Relaxed structures from a DFT study of the bcc Mo(110) / about 7 Å of melt-quenched MoO2 / bcc Mo(110) junction

They can include metastable forms and reference structures, such as a clean host or a free molecule. Learned potentials proposed many of the starting structures, and made any amorphous part.

The stack (Mo136O32, net moment 2 μB), relaxed in r2SCAN under constraints:
168
Lattice="8.9118 0 0 -4.4559 9.4524 0 0 0 40" pbc="T T F"
Mo 2.228 0 6.5
Mo 6.684 0 6.5
Mo 0 1.575 6.5
Mo 4.456 1.575 6.5
Mo 2.228 3.151 6.5
Mo 6.684 3.151 6.5
Mo 0 4.726 6.5
Mo 4.456 4.726 6.5
Mo -2.228 6.302 6.5
Mo 2.228 6.302 6.5
Mo 0 7.877 6.5
Mo 4.456 7.877 6.5
Mo 0 0 8.728
Mo 4.456 0 8.728
Mo 2.228 1.575 8.728
Mo 6.684 1.575 8.728
Mo 0 3.151 8.728
Mo 4.456 3.151 8.728
Mo -2.228 4.726 8.728
Mo 2.228 4.726 8.728
Mo 0 6.302 8.728
Mo 4.456 6.302 8.728
Mo -2.228 7.877 8.728
Mo 2.228 7.877 8.728
Mo 2.24 3.151 10.945
Mo 6.691 3.151 10.948
Mo 0.002 4.731 10.94
Mo 4.452 4.738 10.942
Mo -0.006 7.884 10.95
Mo 2.235 0 10.967
Mo 0.008 1.572 10.955
Mo 4.454 1.579 10.953
Mo -2.234 6.308 10.958
Mo 2.226 6.309 10.957
Mo 4.452 7.881 10.968
Mo 2.227 9.449 10.979
Mo 6.647 4.697 13.126
Mo 2.27 1.58 13.201
Mo 6.67 1.551 13.176
Mo 0.017 3.135 13.151
Mo 4.482 3.159 13.159
Mo 2.266 4.751 13.158
Mo -0.012 6.289 13.18
Mo 4.446 6.327 13.214
Mo -2.222 7.898 13.208
Mo 2.21 7.851 13.199
Mo -4.416 9.445 13.214
Mo -0.037 9.443 13.233
Mo -0.002 1.654 15.333
Mo 2.417 3.229 15.33
Mo -0.117 4.751 15.268
Mo 2.254 9.348 15.32
Mo 6.684 3.093 15.386
Mo -2.261 6.258 15.365
Mo 4.454 8.016 15.439
Mo 4.527 1.735 15.496
Mo 4.539 4.746 15.479
Mo 2.212 6.227 15.536
Mo -0.044 7.642 15.487
Mo 2.253 0.045 15.603
O 0.527 9.378 16.37
O 1.622 1.832 16.528
O 1.37 4.47 16.55
O -1.046 2.561 17.014
O 5.543 5.818 17.2
Mo -1.807 4.65 17.531
O 2.993 5.897 17.537
Mo 7.946 0.583 17.571
O 4.302 1.907 17.591
Mo -2.236 7.518 17.55
O 4.586 8.282 17.572
O -1.84 9.427 17.701
O -0.18 7.402 17.76
Mo 4.028 3.802 17.933
Mo 0.976 5.716 18.015
Mo 1.141 9.013 18.221
Mo 2.448 1.893 18.43
Mo 2.973 7.556 18.613
O 0.509 1.444 18.881
O -0.46 4.777 18.891
O 6.598 1.139 18.972
O 5.686 3.69 18.957
O 2.323 4.006 18.992
O -2.588 6.981 19.495
O 1.674 6.498 19.933
O 0.303 9.007 20.044
O 3.156 1.57 20.2
O 3.75 8.274 20.255
Mo 6.433 2.394 20.444
Mo 1.088 1.414 20.692
O 4.151 5.644 20.894
Mo 5.345 7.29 20.934
Mo 2.26 4.798 21.043
O -2.883 9.11 21.092
O 8.05 1.602 21.171
O 1.278 3.29 21.168
Mo 4.655 1.084 21.401
Mo 1.036 7.833 21.436
O 6.483 4.055 21.555
Mo 4.495 3.95 21.937
Mo 2.804 9.29 22.011
O 3.569 2.295 22.582
O 1.826 6.056 22.588
O -2.652 6.527 22.58
O 4.153 7.873 22.725
O -0.305 7.592 22.846
O 1.043 1.399 22.934
O -0.264 4.549 22.982
Mo 6.744 4.432 23.572
Mo 0.26 2.982 24.004
Mo 4.832 6.116 24.026
Mo 2.66 4.682 24.087
Mo 0.411 9.159 24.052
Mo 2.6 1.329 24.199
Mo 6.978 1.431 24.172
Mo 4.795 2.787 24.204
Mo 0.406 6.044 24.181
Mo -1.867 7.671 24.166
Mo 2.618 7.674 24.151
Mo -4.054 9.268 24.154
Mo -1.882 6.083 26.242
Mo 0.354 1.357 26.349
Mo 2.561 2.91 26.272
Mo 7.057 2.973 26.301
Mo 0.35 4.493 26.321
Mo 4.829 4.504 26.277
Mo 2.597 6.075 26.333
Mo 0.367 7.646 26.347
Mo -1.855 9.218 26.33
Mo 2.597 9.24 26.307
Mo 4.82 1.328 26.391
Mo 4.798 7.64 26.351
Mo 4.8 2.931 28.536
Mo -1.876 4.494 28.54
Mo 2.59 4.51 28.545
Mo 4.829 6.075 28.539
Mo -4.098 9.235 28.549
Mo 2.574 1.354 28.569
Mo 7.045 1.365 28.577
Mo 0.363 2.927 28.562
Mo 0.349 6.078 28.553
Mo -1.865 7.645 28.556
Mo 2.583 7.656 28.568
Mo 0.367 9.231 28.556
Mo 0.359 1.35 30.781
Mo 4.815 1.35 30.781
Mo 2.587 2.925 30.781
Mo 7.043 2.925 30.781
Mo 0.359 4.501 30.781
Mo 4.815 4.501 30.781
Mo -1.869 6.076 30.781
Mo 2.587 6.076 30.781
Mo 0.359 7.652 30.781
Mo 4.815 7.652 30.781
Mo -1.869 9.227 30.781
Mo 2.587 9.227 30.781
Mo 2.587 1.35 33.009
Mo 7.043 1.35 33.009
Mo 0.359 2.925 33.009
Mo 4.815 2.925 33.009
Mo -1.869 4.501 33.009
Mo 2.587 4.501 33.009
Mo 0.359 6.076 33.009
Mo 4.815 6.076 33.009
Mo -1.869 7.652 33.009
Mo 2.587 7.652 33.009
Mo -4.097 9.227 33.009
Mo 0.359 9.227 33.009

One of the parted halves (Mo68O14), relaxed in r2SCAN with the first 24 atoms held:
82
Lattice="8.9118 0 0 -4.4559 9.4524 0 0 0 40" pbc="T T F"
Mo 2.228 0 6.5
Mo 6.684 0 6.5
Mo 0 1.575 6.5
Mo 4.456 1.575 6.5
Mo 2.228 3.151 6.5
Mo 6.684 3.151 6.5
Mo 0 4.726 6.5
Mo 4.456 4.726 6.5
Mo -2.228 6.302 6.5
Mo 2.228 6.302 6.5
Mo 0 7.877 6.5
Mo 4.456 7.877 6.5
Mo 0 0 8.728
Mo 4.456 0 8.728
Mo 2.228 1.575 8.728
Mo 6.684 1.575 8.728
Mo 0 3.151 8.728
Mo 4.456 3.151 8.728
Mo -2.228 4.726 8.728
Mo 2.228 4.726 8.728
Mo 0 6.302 8.728
Mo 4.456 6.302 8.728
Mo -2.228 7.877 8.728
Mo 2.228 7.877 8.728
Mo 4.459 1.567 10.946
Mo 0.001 4.728 10.945
Mo 0.006 1.576 10.957
Mo 6.683 3.142 10.959
Mo 2.24 3.153 10.961
Mo 4.447 4.721 10.953
Mo -2.242 6.295 10.953
Mo 2.229 6.299 10.969
Mo -0.002 7.867 10.951
Mo 4.451 7.875 10.955
Mo -2.229 9.45 10.956
Mo 2.233 9.448 10.962
Mo -2.246 7.874 13.148
Mo 4.463 0.031 13.169
Mo 2.246 1.599 13.163
Mo 6.682 1.574 13.172
Mo 0.029 3.127 13.183
Mo 4.436 3.169 13.222
Mo 2.181 4.744 13.206
Mo 6.678 4.722 13.183
Mo -0.023 6.306 13.188
Mo 4.419 6.31 13.247
Mo 2.197 7.895 13.187
Mo 4.441 9.429 13.204
Mo 2.275 0.012 15.314
Mo 0.036 1.501 15.341
Mo 6.737 3.186 15.354
Mo 4.322 4.635 15.407
Mo -0.02 4.721 15.43
Mo -0.096 7.84 15.376
Mo 4.389 7.766 15.38
Mo 6.553 0.012 15.472
Mo 4.374 1.568 15.516
Mo 2.145 3.124 15.532
Mo -2.26 6.276 15.451
Mo 2.166 6.33 15.526
O 5.183 3.205 16.665
O 2.8 7.979 16.672
O 7.474 1.65 16.752
O 5.345 6.848 16.983
O 1.213 0.24 17.055
O 1.905 2.815 17.61
Mo -0.291 3.252 17.559
Mo 6.082 4.861 17.61
Mo -0.226 6.016 17.692
Mo -2.101 8.035 17.681
Mo 2.996 1.027 17.831
Mo 0.823 8.456 17.795
Mo 2.343 4.845 17.85
Mo 5.738 1.538 17.994
O 4.06 4.962 18.299
O 1.51 6.651 18.514
O 6.905 3.334 18.577
O -1.862 6.29 18.746
O 0.562 4.477 18.809
O 6.543 0.169 18.89
O -0.752 8.891 18.916
O 4.288 2.019 18.974

One of the parted halves (Mo68O18), relaxed in r2SCAN with the first 24 atoms held:
86
Lattice="8.9118 0 0 -4.4559 9.4524 0 0 0 40" pbc="T T F"
Mo 1.246 0.178 31.308
Mo 5.702 0.178 31.308
Mo 3.474 1.753 31.308
Mo 7.93 1.753 31.308
Mo 1.246 3.329 31.308
Mo 5.702 3.329 31.308
Mo -0.982 4.904 31.308
Mo 3.474 4.904 31.308
Mo 1.246 6.479 31.308
Mo 5.702 6.479 31.308
Mo -0.982 8.055 31.308
Mo 3.474 8.055 31.308
Mo 3.474 0.178 33.536
Mo 7.929 0.178 33.536
Mo 1.246 1.753 33.536
Mo 5.702 1.753 33.536
Mo -0.982 3.329 33.536
Mo 3.474 3.329 33.536
Mo 1.246 4.904 33.536
Mo 5.702 4.904 33.536
Mo -0.982 6.479 33.536
Mo 3.474 6.479 33.536
Mo -3.21 8.055 33.536
Mo 1.246 8.055 33.536
O 2.658 7.251 20.264
Mo 3.724 4.558 20.401
O 1.287 1.411 20.799
O 5.069 5.777 20.819
O 4.224 2.996 21.14
O 1.994 4.858 21.139
O -2.923 8.163 21.083
Mo 1.422 8.255 21.249
O 7.682 0.099 21.284
O 5.241 0.663 21.332
O -0.212 7.431 21.289
Mo -1.934 6.539 21.35
O -0.868 4.97 21.548
Mo 0.639 0.169 21.78
Mo 3.264 6.399 21.885
Mo 0.574 4.047 22.323
Mo 3.78 1.546 22.4
Mo 6.7 1.416 22.489
O -0.341 2.351 22.729
O 2.231 2.773 22.885
O 2.413 0.16 22.972
O 4.187 7.878 23.168
O -2.385 6.457 23.257
O 6.311 3.288 23.364
O 4.047 5.014 23.394
O 1.929 6.462 23.446
Mo 1.127 1.86 24.454
Mo 3.347 3.36 24.525
Mo 1.175 8.12 24.506
Mo 7.863 0.038 24.558
Mo -1.014 3.216 24.642
Mo 5.676 4.888 24.608
Mo 1.078 5.007 24.611
Mo -3.229 7.999 24.633
Mo 3.485 0.126 24.694
Mo 5.555 1.772 24.662
Mo -1.011 6.451 24.773
Mo 3.477 6.467 24.772
Mo 1.216 0.179 26.783
Mo 3.42 1.749 26.811
Mo 7.888 1.754 26.807
Mo 1.231 3.295 26.798
Mo 5.695 0.174 26.871
Mo 5.669 3.351 26.851
Mo -0.989 4.907 26.852
Mo 3.456 4.901 26.867
Mo 1.266 6.504 26.9
Mo 5.697 6.498 26.868
Mo -0.983 8.046 26.859
Mo 3.46 8.084 26.874
Mo 3.464 0.182 29.08
Mo 7.941 0.168 29.081
Mo 5.694 1.75 29.076
Mo 1.237 1.754 29.061
Mo -0.978 3.315 29.077
Mo 3.464 3.331 29.081
Mo 1.237 4.904 29.083
Mo 5.705 4.893 29.093
Mo -0.978 6.479 29.091
Mo 3.484 6.48 29.094
Mo -3.204 8.059 29.077
Mo 1.241 8.056 29.082

One of the parted halves (Mo68O18, net moment 0.1 μB), relaxed in r2SCAN with the first 24 atoms held:
86
Lattice="8.9118 0 0 -4.4559 9.4524 0 0 0 40" pbc="T T F"
Mo 1.246 0.178 31.308
Mo 5.702 0.178 31.308
Mo 3.474 1.753 31.308
Mo 7.93 1.753 31.308
Mo 1.246 3.329 31.308
Mo 5.702 3.329 31.308
Mo -0.982 4.904 31.308
Mo 3.474 4.904 31.308
Mo 1.246 6.479 31.308
Mo 5.702 6.479 31.308
Mo -0.982 8.055 31.308
Mo 3.474 8.055 31.308
Mo 3.474 0.178 33.536
Mo 7.929 0.178 33.536
Mo 1.246 1.753 33.536
Mo 5.702 1.753 33.536
Mo -0.982 3.329 33.536
Mo 3.474 3.329 33.536
Mo 1.246 4.904 33.536
Mo 5.702 4.904 33.536
Mo -0.982 6.479 33.536
Mo 3.474 6.479 33.536
Mo -3.21 8.055 33.536
Mo 1.246 8.055 33.536
O 2.806 7.093 20.086
Mo 3.774 4.619 20.288
O 1.336 1.442 20.786
O 5.12 5.806 20.878
O 4.207 2.964 20.96
O -0.095 7.401 21.033
O -2.91 8.184 21.022
Mo 1.605 8.168 21.02
O 2.072 4.85 21.2
O 7.821 0.089 21.269
O 5.369 0.611 21.32
Mo -1.829 6.529 21.348
O -0.77 4.882 21.543
Mo 0.77 0.164 21.762
Mo 3.31 6.398 21.886
Mo 3.937 1.603 22.275
Mo 0.658 4.041 22.33
Mo 6.772 1.399 22.466
O 2.778 0.141 22.742
O -0.281 2.356 22.751
O 2.294 2.708 22.877
O 4.186 7.91 23.228
O -2.403 6.444 23.284
O 6.356 3.268 23.357
O 4.049 4.997 23.368
O 1.924 6.524 23.433
Mo 1.14 1.808 24.442
Mo 3.352 3.364 24.503
Mo 7.856 0.034 24.554
Mo 5.558 1.768 24.629
Mo -0.974 3.214 24.632
Mo 5.672 4.867 24.595
Mo 1.091 5.022 24.625
Mo 1.137 8.054 24.645
Mo 3.487 0.111 24.657
Mo -3.233 7.986 24.659
Mo -1.016 6.454 24.766
Mo 3.481 6.454 24.762
Mo 1.22 0.179 26.782
Mo 3.419 1.744 26.798
Mo 7.897 1.757 26.799
Mo 1.245 3.303 26.806
Mo 5.675 3.341 26.841
Mo 5.687 0.182 26.868
Mo -0.99 4.907 26.852
Mo 3.456 4.895 26.861
Mo 1.265 6.509 26.905
Mo 5.695 6.489 26.862
Mo -0.998 8.045 26.871
Mo 3.465 8.087 26.883
Mo 3.463 0.182 29.078
Mo 7.942 0.168 29.08
Mo 1.241 1.749 29.058
Mo 5.696 1.746 29.07
Mo -0.976 3.312 29.074
Mo 3.471 3.327 29.078
Mo 1.239 4.896 29.084
Mo 5.703 4.889 29.091
Mo -0.982 6.474 29.09
Mo 3.484 6.477 29.093
Mo -3.206 8.057 29.083
Mo 1.237 8.055 29.084

One of the parted halves (Mo72O19), relaxed in r2SCAN with the first 24 atoms held:
91
Lattice="8.9118 0 0 -4.4559 9.4524 0 0 0 40" pbc="T T F"
Mo 2.228 0 6.5
Mo 6.684 0 6.5
Mo 0 1.575 6.5
Mo 4.456 1.575 6.5
Mo 2.228 3.151 6.5
Mo 6.684 3.151 6.5
Mo 0 4.726 6.5
Mo 4.456 4.726 6.5
Mo -2.228 6.302 6.5
Mo 2.228 6.302 6.5
Mo 0 7.877 6.5
Mo 4.456 7.877 6.5
Mo 0 0 8.728
Mo 4.456 0 8.728
Mo 2.228 1.575 8.728
Mo 6.684 1.575 8.728
Mo 0 3.151 8.728
Mo 4.456 3.151 8.728
Mo -2.228 4.726 8.728
Mo 2.228 4.726 8.728
Mo 0 6.302 8.728
Mo 4.456 6.302 8.728
Mo -2.228 7.877 8.728
Mo 2.228 7.877 8.728
Mo 0 4.718 10.948
Mo 4.466 4.73 10.943
Mo 2.217 0.003 10.963
Mo 0.008 1.571 10.956
Mo 4.453 1.57 10.958
Mo 2.241 3.143 10.964
Mo 6.691 3.14 10.954
Mo -2.222 6.3 10.96
Mo 2.218 6.291 10.959
Mo -0.005 7.88 10.954
Mo 4.444 7.883 10.952
Mo 2.226 9.439 10.964
Mo 2.238 4.744 13.144
Mo 2.239 1.557 13.208
Mo 6.727 1.581 13.177
Mo 4.478 3.112 13.184
Mo 0.045 3.179 13.202
Mo -2.196 4.729 13.179
Mo 0.02 6.314 13.227
Mo 4.434 6.305 13.162
Mo -2.269 7.882 13.171
Mo 2.232 7.899 13.192
Mo -4.439 9.444 13.219
Mo -0.016 9.451 13.185
Mo 4.533 1.562 15.348
Mo 4.437 4.722 15.313
Mo -2.279 6.261 15.341
Mo -0.153 7.843 15.333
Mo 0.02 1.612 15.379
Mo 6.717 3.06 15.419
Mo 2.264 9.326 15.446
Mo 2.404 3.159 15.457
Mo 0.251 4.652 15.48
Mo 2.34 6.31 15.46
Mo 4.575 7.872 15.542
Mo -2.163 9.451 15.589
O -0.686 6.209 16.575
O 1.335 7.914 16.631
O -0.611 3.187 16.717
O 6.018 4.658 16.652
O 6.136 1.52 16.853
O 0.984 0.962 17.102
Mo 2.527 4.733 17.641
Mo 4.913 3.098 17.683
O -1.407 9.236 17.691
Mo 7.981 0.608 17.787
Mo 4.973 6.048 17.768
Mo 2.707 1.768 17.853
Mo 2.918 7.595 17.881
Mo -3.145 8.393 18.18
Mo -0.237 5.96 18.483
O 1.647 3.143 18.73
Mo -0.31 3.751 18.721
O -2.125 6.717 18.689
O 1.68 6.236 18.838
O 6.545 3.406 18.923
O 4.148 4.53 18.862
O 2.029 9.238 19.036
O 4.31 1.73 19.067
O 4.325 7.272 19.217
O 0.334 0.289 19.357
Mo 5.079 0.421 20.279
Mo 7.619 0.591 20.52
Mo 7.028 2.793 20.674
O -0.323 3.772 20.782
O -0.251 8.516 20.802
O 5.923 1.412 21.711

One of the parted halves (Mo72O19, net moment 0.3 μB), relaxed in r2SCAN with the first 24 atoms held:
91
Lattice="8.9118 0 0 -4.4559 9.4524 0 0 0 40" pbc="T T F"
Mo 2.228 0 6.5
Mo 6.684 0 6.5
Mo 0 1.575 6.5
Mo 4.456 1.575 6.5
Mo 2.228 3.151 6.5
Mo 6.684 3.151 6.5
Mo 0 4.726 6.5
Mo 4.456 4.726 6.5
Mo -2.228 6.302 6.5
Mo 2.228 6.302 6.5
Mo 0 7.877 6.5
Mo 4.456 7.877 6.5
Mo 0 0 8.728
Mo 4.456 0 8.728
Mo 2.228 1.575 8.728
Mo 6.684 1.575 8.728
Mo 0 3.151 8.728
Mo 4.456 3.151 8.728
Mo -2.228 4.726 8.728
Mo 2.228 4.726 8.728
Mo 0 6.302 8.728
Mo 4.456 6.302 8.728
Mo -2.228 7.877 8.728
Mo 2.228 7.877 8.728
Mo 0 4.718 10.948
Mo 4.467 4.729 10.943
Mo 2.217 0.003 10.962
Mo 0.008 1.571 10.956
Mo 4.453 1.57 10.958
Mo 2.241 3.143 10.965
Mo 6.691 3.14 10.954
Mo -2.221 6.3 10.96
Mo 2.218 6.291 10.958
Mo -0.005 7.88 10.954
Mo 4.444 7.883 10.951
Mo 2.227 9.439 10.964
Mo 2.239 4.743 13.144
Mo 2.238 1.557 13.21
Mo 6.727 1.58 13.176
Mo 4.477 3.112 13.185
Mo 0.045 3.18 13.204
Mo -2.196 4.729 13.18
Mo 0.02 6.314 13.227
Mo 4.435 6.305 13.161
Mo -2.269 7.882 13.172
Mo 2.232 7.897 13.189
Mo -4.438 9.446 13.218
Mo -0.018 9.45 13.184
Mo 4.532 1.559 15.348
Mo 4.436 4.723 15.313
Mo -2.277 6.261 15.342
Mo -0.155 7.84 15.333
Mo 0.019 1.613 15.381
Mo 6.709 3.063 15.424
Mo 2.263 9.324 15.439
Mo 2.406 3.158 15.464
Mo 0.251 4.647 15.477
Mo 2.34 6.306 15.457
Mo 4.574 7.877 15.539
Mo -2.162 9.451 15.595
O -0.682 6.204 16.577
O 1.336 7.909 16.627
O -0.618 3.195 16.722
O 6.018 4.659 16.652
O 6.135 1.51 16.85
O 0.991 0.981 17.103
Mo 4.92 3.088 17.677
Mo 2.536 4.73 17.651
O -1.404 9.244 17.702
Mo 7.98 0.604 17.765
Mo 4.978 6.053 17.763
Mo 2.715 1.775 17.868
Mo 2.921 7.59 17.87
Mo -3.144 8.398 18.181
Mo -0.227 5.983 18.494
Mo -0.292 3.77 18.713
O -2.127 6.726 18.684
O 1.667 3.152 18.763
O 1.692 6.242 18.845
O 6.563 3.383 18.912
O 4.166 4.529 18.857
O 2.028 9.231 18.995
O 4.315 1.738 19.078
O 4.325 7.273 19.213
O 0.32 0.287 19.348
Mo 5.051 0.332 20.259
Mo 7.594 0.545 20.51
Mo 6.968 2.719 20.652
O -0.289 8.406 20.72
O -0.395 3.692 20.797
O 5.903 1.36 21.71

One of the parted halves (Mo64O13), relaxed in r2SCAN with the first 24 atoms held:
77
Lattice="8.9118 0 0 -4.4559 9.4524 0 0 0 40" pbc="T T F"
Mo 1.823 0.755 30.821
Mo 6.279 0.755 30.821
Mo -0.405 2.331 30.821
Mo 4.051 2.331 30.821
Mo 1.823 3.906 30.821
Mo 6.279 3.906 30.821
Mo -0.405 5.481 30.821
Mo 4.051 5.481 30.821
Mo -2.633 7.057 30.821
Mo 1.823 7.057 30.821
Mo -0.405 8.632 30.821
Mo 4.051 8.632 30.821
Mo 4.051 0.755 33.049
Mo 8.507 0.755 33.049
Mo 1.823 2.331 33.049
Mo 6.279 2.331 33.049
Mo -0.405 3.906 33.049
Mo 4.051 3.906 33.049
Mo 1.823 5.481 33.049
Mo 6.279 5.481 33.049
Mo -0.405 7.057 33.049
Mo 4.051 7.057 33.049
Mo -2.633 8.632 33.049
Mo 1.823 8.632 33.049
O 2.951 2.518 20.524
O 1.306 4.958 20.451
O -1.181 8.916 20.574
Mo 2.908 4.268 20.829
O -1.785 5.548 21.001
Mo -1.499 7.373 21.681
Mo 2.929 0.827 21.804
Mo -0.143 5.311 21.836
O 0.462 7.231 22.181
O 3.315 5.08 22.463
O 1.205 0.765 22.676
O -3.208 7.129 22.749
O -1.034 2.39 22.94
O 1.145 3.911 22.914
O 3.584 2.356 22.956
O 5.724 3.942 22.977
O 3.378 8.626 22.985
Mo 8.479 0.81 24.023
Mo -2.447 8.694 24.007
Mo 1.923 5.396 24.147
Mo -2.536 5.567 24.069
Mo -0.283 7.047 24.087
Mo 4.079 7.086 24.13
Mo 4.144 0.72 24.155
Mo 1.905 2.28 24.177
Mo 6.326 2.408 24.194
Mo -0.38 3.908 24.206
Mo 4.149 4.029 24.16
Mo 1.83 8.639 24.219
Mo 1.825 0.76 26.347
Mo 1.837 3.936 26.343
Mo -2.609 7.051 26.339
Mo 4.101 8.608 26.305
Mo 6.299 0.734 26.358
Mo -0.386 2.292 26.373
Mo 4.059 2.332 26.369
Mo 6.29 3.891 26.362
Mo -0.381 5.484 26.366
Mo 4.092 5.49 26.368
Mo 1.836 7.069 26.355
Mo -0.415 8.617 26.398
Mo 4.049 0.756 28.599
Mo 8.505 0.765 28.596
Mo 1.829 2.324 28.601
Mo 6.271 2.334 28.6
Mo -0.406 3.917 28.593
Mo 4.047 3.918 28.587
Mo 1.827 5.487 28.601
Mo 6.287 5.491 28.606
Mo -0.406 7.063 28.594
Mo 4.05 7.068 28.58
Mo -2.647 8.631 28.599
Mo 1.831 8.641 28.585

One of the parted halves (Mo64O13, net moment 3.9 μB), relaxed in r2SCAN with the first 24 atoms held:
77
Lattice="8.9118 0 0 -4.4559 9.4524 0 0 0 40" pbc="T T F"
Mo 1.823 0.755 30.821
Mo 6.279 0.755 30.821
Mo -0.405 2.331 30.821
Mo 4.051 2.331 30.821
Mo 1.823 3.906 30.821
Mo 6.279 3.906 30.821
Mo -0.405 5.481 30.821
Mo 4.051 5.481 30.821
Mo -2.633 7.057 30.821
Mo 1.823 7.057 30.821
Mo -0.405 8.632 30.821
Mo 4.051 8.632 30.821
Mo 4.051 0.755 33.049
Mo 8.507 0.755 33.049
Mo 1.823 2.331 33.049
Mo 6.279 2.331 33.049
Mo -0.405 3.906 33.049
Mo 4.051 3.906 33.049
Mo 1.823 5.481 33.049
Mo 6.279 5.481 33.049
Mo -0.405 7.057 33.049
Mo 4.051 7.057 33.049
Mo -2.633 8.632 33.049
Mo 1.823 8.632 33.049
O 1.428 5.213 20.532
O 2.942 2.532 20.563
O -1.005 8.919 20.625
Mo 2.989 4.337 21.029
O -1.664 5.581 20.977
Mo 2.931 0.914 21.663
Mo -1.44 7.389 21.695
Mo -0.017 5.377 21.83
O 0.525 7.314 22.233
O 1.25 0.8 22.71
O 3.391 5.375 22.748
O -3.171 7.109 22.72
O -1.01 2.379 22.934
O 1.21 3.925 22.891
O 5.7 3.939 22.947
O 3.389 8.616 22.936
O 3.515 2.375 22.978
Mo 8.49 0.78 24.012
Mo -2.491 5.539 24.049
Mo 4.096 7.04 24.037
Mo -2.441 8.685 23.992
Mo 4.177 0.764 24.146
Mo -0.281 7.059 24.103
Mo 1.898 2.261 24.215
Mo 6.353 2.423 24.186
Mo -0.357 3.91 24.182
Mo 4.165 3.972 24.198
Mo 1.896 5.394 24.215
Mo 1.846 8.63 24.184
Mo 6.307 0.737 26.348
Mo 1.824 0.756 26.349
Mo -2.614 7.053 26.319
Mo 4.097 8.618 26.306
Mo -0.384 2.3 26.38
Mo 4.071 2.321 26.384
Mo 1.837 3.933 26.363
Mo 6.303 3.893 26.355
Mo -0.386 5.486 26.377
Mo 4.101 5.495 26.358
Mo 1.849 7.08 26.352
Mo -0.407 8.627 26.382
Mo 4.049 0.752 28.599
Mo 8.506 0.757 28.587
Mo 1.827 2.32 28.611
Mo 6.274 2.329 28.604
Mo -0.406 3.912 28.595
Mo 4.052 3.916 28.588
Mo 1.829 5.487 28.605
Mo 6.283 5.491 28.603
Mo -0.409 7.063 28.587
Mo 4.051 7.068 28.58
Mo -2.643 8.626 28.6
Mo 1.824 8.636 28.585

One of the parted halves (Mo76O28), relaxed in r2SCAN with the first 24 atoms held:
104
Lattice="8.9118 0 0 -4.4559 9.4524 0 0 0 40" pbc="T T F"
Mo 2.228 0 6.5
Mo 6.684 0 6.5
Mo 0 1.575 6.5
Mo 4.456 1.575 6.5
Mo 2.228 3.151 6.5
Mo 6.684 3.151 6.5
Mo 0 4.726 6.5
Mo 4.456 4.726 6.5
Mo -2.228 6.302 6.5
Mo 2.228 6.302 6.5
Mo 0 7.877 6.5
Mo 4.456 7.877 6.5
Mo 0 0 8.728
Mo 4.456 0 8.728
Mo 2.228 1.575 8.728
Mo 6.684 1.575 8.728
Mo 0 3.151 8.728
Mo 4.456 3.151 8.728
Mo -2.228 4.726 8.728
Mo 2.228 4.726 8.728
Mo 0 6.302 8.728
Mo 4.456 6.302 8.728
Mo -2.228 7.877 8.728
Mo 2.228 7.877 8.728
Mo 2.237 3.144 10.946
Mo 6.692 3.15 10.948
Mo 0.002 4.736 10.941
Mo 4.447 4.737 10.939
Mo 0.005 1.573 10.955
Mo 4.453 1.577 10.952
Mo -2.232 6.306 10.958
Mo 2.225 6.305 10.954
Mo -0.001 7.887 10.954
Mo 4.449 7.882 10.968
Mo -2.222 9.449 10.97
Mo 2.229 9.451 10.982
Mo 6.637 4.713 13.115
Mo 2.262 1.581 13.204
Mo 6.669 1.553 13.176
Mo 0.014 3.124 13.16
Mo 4.48 3.161 13.15
Mo 2.259 4.751 13.159
Mo -0.014 6.295 13.182
Mo 4.439 6.329 13.205
Mo -2.222 7.905 13.205
Mo 2.208 7.863 13.218
Mo -4.415 9.438 13.226
Mo -0.027 9.441 13.24
Mo -0.151 4.743 15.25
Mo 2.415 3.21 15.336
Mo 2.262 9.352 15.348
Mo -0.035 1.602 15.36
Mo 6.686 3.131 15.378
Mo -2.255 6.307 15.359
Mo 4.43 7.993 15.43
Mo 4.527 1.741 15.456
Mo 4.545 4.746 15.463
Mo 2.192 6.216 15.502
Mo -0.026 7.664 15.519
Mo 2.273 0.065 15.602
O 0.533 9.417 16.408
O 1.596 1.818 16.535
O 1.331 4.452 16.533
O -1.122 2.416 16.956
O 5.505 5.917 17.164
O 4.346 2.001 17.548
Mo -1.852 4.77 17.516
O 2.946 5.916 17.496
O 4.656 8.28 17.496
Mo -2.232 7.586 17.584
O 2.657 0.034 17.734
O -0.126 7.46 17.814
Mo 7.968 0.644 17.863
Mo 3.991 3.899 17.943
Mo 0.899 5.678 17.977
Mo 1.116 9.263 18.272
Mo 2.488 1.981 18.4
Mo 3.016 7.577 18.557
O 0.522 1.885 18.898
O 5.665 3.874 18.906
O -0.498 4.743 18.891
O 6.546 1.378 19.023
O 2.281 4.026 19.025
O -2.653 7.309 19.6
O 3.986 9.098 19.643
O 1.727 6.376 19.688
O 0.286 9.312 20.13
O 3.228 1.82 20.231
Mo 6.464 2.735 20.478
Mo 1.257 1.855 20.648
Mo 4.777 7.492 20.64
O 4.122 5.697 20.72
Mo 1.515 8.041 20.927
Mo 2.264 4.996 21.145
O -0.816 1.93 21.239
O 1.336 0.252 21.299
Mo 4.826 1.437 21.381
O 6.289 4.383 21.55
Mo 3.306 9.373 21.575
O 1.44 3.451 21.703
Mo 4.508 4.119 22.076
O 1.687 6.426 22.153
O 4.297 7.98 22.444
O 4.163 2.522 22.911
